Relaxed structures: R-3m RbErO2(0001) on P4mm BaTiO3(100)

10 cells of RbErO2(0001) on 6 of BaTiO3(100), with [1-540] along [012]; the film is strained by −0.6% and −4.6% in the plane and +1.4% along its normal. The learned potential PET-MAD placed the film on the substrate, for up to three pairs of terminations. DFT then relaxed up to 6 Å on each side of the interface, with the rest of the substrate held and the rest of the film rigid, and the same atoms of each slab alone.

The strained slab of R-3m RbErO2(0001) alone (30 Er, 60 O and 30 Rb atoms), relaxed in r2SCAN+rVV10:
120
Lattice="3.9762 8.0758 0 -7.9523 8.0758 0 0 0 33.6" pbc="T T F"
Rb -1.562 2.31 7.27
Rb -2.353 5.544 7.27
Rb 3.212 7.157 7.271
Rb -3.153 8.772 7.271
Rb -3.945 12.002 7.27
O -0.162 0.96 9.054
O -0.957 4.191 9.054
O -1.752 7.421 9.054
O -2.547 10.651 9.054
O -3.342 13.882 9.054
O -4.023 5.039 9.155
O 1.544 6.654 9.156
O -4.818 8.269 9.156
O 0.748 9.884 9.156
O -5.613 11.499 9.156
Er 0.457 2.852 10.178
Er -0.339 6.083 10.179
Er -6.701 7.698 10.179
Er -1.134 9.313 10.178
Er -1.929 12.543 10.178
Er -2.749 3.656 10.329
Er -3.545 6.887 10.329
Er 2.022 8.502 10.329
Er -4.34 10.117 10.33
Er -5.135 13.347 10.329
O -1.374 2.307 11.442
O 0.943 4.708 11.39
O -2.17 5.537 11.442
O -5.419 6.323 11.391
O 3.397 7.152 11.442
O 0.147 7.939 11.391
O -2.965 8.767 11.442
O -6.215 9.554 11.391
O -0.648 11.169 11.391
O -3.76 11.997 11.442
Rb -0.065 0.922 13.524
Rb -0.861 4.153 13.524
Rb -4.042 4.96 13.524
Rb 1.525 6.575 13.524
Rb -1.656 7.383 13.524
Rb -4.837 8.191 13.524
Rb 0.73 9.806 13.524
Rb -2.451 10.613 13.524
Rb -5.632 11.421 13.524
Rb -3.246 13.844 13.524
O 0.458 2.82 15.638
O -2.723 3.628 15.638
O -0.337 6.05 15.638
O -3.518 6.858 15.638
O -6.699 7.666 15.638
O 2.049 8.473 15.638
O -1.132 9.281 15.638
O -4.313 10.088 15.638
O -1.927 12.511 15.638
O -5.108 13.319 15.638
Er -1.391 2.268 16.803
Er 0.995 4.691 16.803
Er -2.186 5.499 16.803
Er -5.367 6.306 16.803
Er 3.381 7.114 16.803
Er 0.2 7.921 16.803
Er -2.981 8.729 16.803
Er -6.162 9.536 16.803
Er -0.595 11.152 16.803
Er -3.776 11.959 16.803
O -0.059 0.908 17.968
O -0.854 4.139 17.968
O -4.035 4.946 17.968
O 1.532 6.562 17.968
O -1.649 7.369 17.968
O -4.83 8.177 17.968
O 0.737 9.792 17.968
O -2.444 10.6 17.968
O -5.625 11.407 17.968
O -3.24 13.83 17.968
Rb 0.465 2.807 20.081
Rb -2.716 3.614 20.081
Rb -0.33 6.037 20.081
Rb -3.511 6.845 20.081
Rb -6.692 7.652 20.081
Rb 2.055 8.46 20.081
Rb -1.126 9.268 20.081
Rb -4.307 10.075 20.081
Rb -1.921 12.498 20.081
Rb -5.102 13.305 20.081
O -1.404 2.231 22.14
O -2.199 5.461 22.14
O 3.368 7.076 22.14
O -2.994 8.691 22.14
O -3.79 11.922 22.14
O 1.046 4.676 22.189
O -5.316 6.291 22.189
O 0.251 7.906 22.189
O -6.111 9.521 22.189
O -0.545 11.136 22.189
Er -0.035 0.883 23.304
Er -0.83 4.113 23.304
Er -1.625 7.343 23.304
Er -2.42 10.573 23.304
Er -3.216 13.804 23.304
Er -4.03 4.92 23.451
Er 1.537 6.535 23.451
Er -4.825 8.15 23.451
Er 0.742 9.765 23.451
Er -5.62 11.38 23.451
O 0.448 2.728 24.488
O -0.347 5.958 24.488
O -6.709 7.573 24.488
O -1.142 9.188 24.488
O -1.937 12.419 24.488
O -2.623 3.575 24.583
O -3.419 6.806 24.583
O 2.148 8.421 24.583
O -4.214 10.036 24.583
O -5.009 13.266 24.583
Rb -1.224 2.227 26.443
Rb -2.019 5.457 26.443
Rb -2.814 8.688 26.443
Rb -3.609 11.918 26.443
Rb -4.405 15.148 26.443

The interface (30 Ba, 30 Er, 150 O, 30 Rb and 30 Ti atoms), relaxed in r2SCAN+rVV10:
270
Lattice="3.9762 8.0758 0 -7.9523 8.0758 0 0 0 53.76" pbc="T T F"
O 0.096 1.929 6.676
O -1.941 3.887 6.698
O -3.88 5.967 6.676
O 0.096 5.967 6.676
O -5.917 7.925 6.698
O -1.941 7.925 6.698
O 2.035 7.925 6.698
O -3.88 10.005 6.676
O 0.096 10.005 6.676
O -5.917 11.963 6.698
O -1.941 11.963 6.698
O -3.88 14.043 6.676
Ti -2.064 2.096 6.809
Ti -6.04 6.134 6.809
Ti -2.064 6.134 6.809
Ti 1.912 6.134 6.809
Ti -6.04 10.172 6.809
Ti -2.064 10.172 6.809
Ba -0.019 4.047 8.609
Ba -3.995 8.085 8.609
Ba -0.019 8.085 8.609
Ba 3.957 8.084 8.609
Ba -3.995 12.122 8.609
Ba -0.019 12.122 8.609
O -1.966 6.004 8.689
O 2.011 6.004 8.689
O -5.942 10.042 8.689
O -1.966 10.042 8.689
O 2.011 10.042 8.689
O -1.966 14.08 8.689
O 0.048 1.962 10.676
Ti -2.057 2.101 10.694
O -1.969 3.935 10.679
O -3.928 6 10.676
O 0.048 6 10.676
Ti -6.033 6.139 10.694
Ti -2.057 6.139 10.694
Ti 1.919 6.139 10.694
O -5.945 7.973 10.679
O -1.969 7.973 10.679
O 2.007 7.973 10.679
O -3.928 10.038 10.676
O 0.048 10.038 10.676
Ti -6.033 10.177 10.694
Ti -2.057 10.177 10.694
O -5.945 12.011 10.679
O -1.969 12.011 10.679
O -3.928 14.076 10.676
Ba 0 0.013 12.662
Ba -3.976 4.051 12.662
Ba 0 4.051 12.662
O -1.988 6.012 12.662
O 1.988 6.012 12.662
Ba -3.976 8.088 12.662
Ba 0 8.088 12.662
O -5.964 10.05 12.662
O -1.988 10.05 12.662
O 1.988 10.05 12.662
Ba -3.976 12.126 12.662
O -1.988 14.088 12.662
O 0 1.974 14.65
Ti -1.988 2.087 14.65
O -1.988 3.953 14.65
O -3.976 6.012 14.65
O 0 6.012 14.65
Ti -5.964 6.125 14.65
Ti -1.988 6.125 14.65
Ti 1.988 6.125 14.65
O -5.964 7.991 14.65
O -1.988 7.991 14.65
O 1.988 7.991 14.65
O -3.976 10.05 14.65
O 0 10.05 14.65
Ti -5.964 10.163 14.65
Ti -1.988 10.163 14.65
O -5.964 12.029 14.65
O -1.988 12.029 14.65
O -3.976 14.088 14.65
Ba 0 0.013 16.638
Ba -3.976 4.051 16.638
Ba 0 4.051 16.638
O -1.988 6.012 16.638
O 1.988 6.012 16.638
Ba -3.976 8.088 16.638
Ba 0 8.088 16.638
O -5.964 10.05 16.638
O -1.988 10.05 16.638
O 1.988 10.05 16.638
Ba -3.976 12.126 16.638
O -1.988 14.088 16.638
O 0 1.974 18.626
Ti -1.988 2.087 18.626
O -1.988 3.953 18.626
O -3.976 6.012 18.626
O 0 6.012 18.626
Ti -5.964 6.125 18.626
Ti -1.988 6.125 18.626
Ti 1.988 6.125 18.626
O -5.964 7.991 18.626
O -1.988 7.991 18.626
O 1.988 7.991 18.626
O -3.976 10.05 18.626
O 0 10.05 18.626
Ti -5.964 10.163 18.626
Ti -1.988 10.163 18.626
O -5.964 12.029 18.626
O -1.988 12.029 18.626
O -3.976 14.088 18.626
Ba 0.001 0.008 20.583
Ba -3.977 4.049 20.598
Ba -0.005 4.051 20.585
O -1.991 6.018 20.61
O 1.99 6.01 20.595
Ba -3.971 8.082 20.596
Ba -0.007 8.091 20.593
O -5.957 10.041 20.598
O -1.986 10.05 20.613
O 1.982 10.055 20.602
Ba -3.97 12.118 20.589
O -1.978 14.081 20.607
O 0.002 1.978 22.602
Ti -1.989 2.083 22.647
O -1.987 3.974 22.641
O 0.006 6.018 22.622
Ti 1.979 6.112 22.629
O -5.959 7.999 22.633
O 1.989 8.009 22.619
Ti -5.963 10.137 22.635
O -3.972 10.051 22.641
O -5.959 12.039 22.616
O -3.967 14.09 22.611
O -3.968 6.014 22.66
Ti -5.971 6.097 22.658
Ti -1.995 6.12 22.671
O -1.986 8.009 22.657
Ti -1.987 10.146 22.676
O 0.002 10.056 22.651
O -1.984 12.041 22.654
Ba 0.031 4.046 24.465
Ba -3.965 4.056 24.548
O 2.003 6.008 24.514
Ba -4.006 8.093 24.536
Ba 0.04 8.092 24.516
Ba 3.965 8.083 24.455
O -5.985 10.04 24.525
O 2.022 10.049 24.539
Ba -4.015 12.127 24.494
O -1.959 6.011 24.573
O -1.992 10.044 24.58
O -2.012 14.079 24.559
Rb -0.076 1.465 27.822
Rb -0.942 4.679 27.843
Rb -1.705 7.876 27.829
Rb -2.427 11.099 27.812
Rb -3.203 14.355 27.805
O 0.518 3.311 29.602
O -0.281 6.54 29.605
O -6.626 8.155 29.599
O -1.064 9.767 29.606
O -1.85 12.998 29.604
O -2.548 4.158 29.718
O -3.337 7.381 29.705
O 2.23 9.007 29.706
O -4.127 10.611 29.694
O -4.923 13.846 29.696
Er 1.146 5.201 30.718
Er -5.221 6.814 30.734
Er 0.35 8.43 30.727
Er -6.013 10.046 30.723
Er -0.45 11.659 30.739
Er -1.266 2.772 30.887
Er -2.063 6.005 30.895
Er 3.505 7.616 30.867
Er -2.859 9.236 30.881
Er -3.654 12.464 30.866
O 1.631 7.054 31.935
O -4.732 8.672 31.941
O 0.834 10.284 31.947
O -5.527 11.901 31.932
O 0.111 1.421 31.989
O -0.685 4.654 31.995
O -3.939 5.442 31.951
O -1.484 7.886 31.995
O -2.282 11.114 31.992
O -3.074 14.342 31.987
Rb 0.62 3.272 34.073
Rb -2.561 4.08 34.073
Rb -0.175 6.503 34.073
Rb -3.357 7.31 34.073
Rb -6.537 8.118 34.073
Rb 2.21 8.926 34.073
Rb -0.971 9.733 34.073
Rb -4.152 10.541 34.073
Rb -1.766 12.963 34.073
Rb -4.947 13.771 34.073
O -1.242 2.747 36.187
O 1.143 5.17 36.187
O -2.037 5.978 36.187
O -5.218 6.785 36.187
O 3.529 7.593 36.187
O 0.348 8.4 36.187
O -2.833 9.208 36.187
O -6.014 10.016 36.187
O -0.447 11.631 36.187
O -3.628 12.438 36.187
Er 0.09 1.388 37.352
Er -0.706 4.618 37.352
Er -3.887 5.426 37.352
Er 1.68 7.041 37.352
Er -1.501 7.849 37.352
Er -4.682 8.656 37.352
Er 0.885 10.271 37.352
Er -2.296 11.079 37.352
Er -5.477 11.887 37.352
Er -3.091 14.309 37.352
O 0.626 3.259 38.517
O -2.555 4.066 38.517
O -0.169 6.489 38.517
O -3.35 7.296 38.517
O -6.531 8.104 38.517
O 2.217 8.912 38.517
O -0.964 9.719 38.517
O -4.145 10.527 38.517
O -1.759 12.95 38.517
O -4.94 13.757 38.517
Rb -1.236 2.734 40.63
Rb 1.15 5.157 40.63
Rb -2.031 5.965 40.63
Rb -5.212 6.772 40.63
Rb 3.536 7.58 40.63
Rb 0.355 8.387 40.63
Rb -2.826 9.195 40.63
Rb -6.007 10.002 40.63
Rb -0.441 11.617 40.63
Rb -3.622 12.425 40.63
O 0.076 1.35 42.689
O -0.719 4.581 42.689
O -3.836 5.41 42.738
O 1.731 7.026 42.738
O -1.514 7.811 42.689
O -4.631 8.641 42.738
O 0.936 10.256 42.738
O -2.309 11.041 42.689
O -5.426 11.871 42.738
O -3.105 14.272 42.689
Er 0.65 3.233 43.853
Er -0.145 6.463 43.853
Er -6.507 8.078 43.853
Er -0.94 9.693 43.853
Er -1.735 12.924 43.853
Er -2.549 4.04 44
Er -3.344 7.27 44
Er 2.222 8.885 44
Er -4.14 10.5 44
Er -4.935 13.731 44
O 1.133 5.078 45.036
O -5.228 6.693 45.036
O 0.338 8.308 45.036
O -6.024 9.923 45.036
O -0.457 11.538 45.036
O -1.143 2.695 45.132
O -1.938 5.925 45.132
O 3.628 7.54 45.132
O -2.734 9.156 45.132
O -3.529 12.386 45.132
Rb 0.257 1.347 46.992
Rb -0.539 4.577 46.992
Rb -1.334 7.807 46.992
Rb -2.129 11.038 46.992
Rb -2.924 14.268 46.992
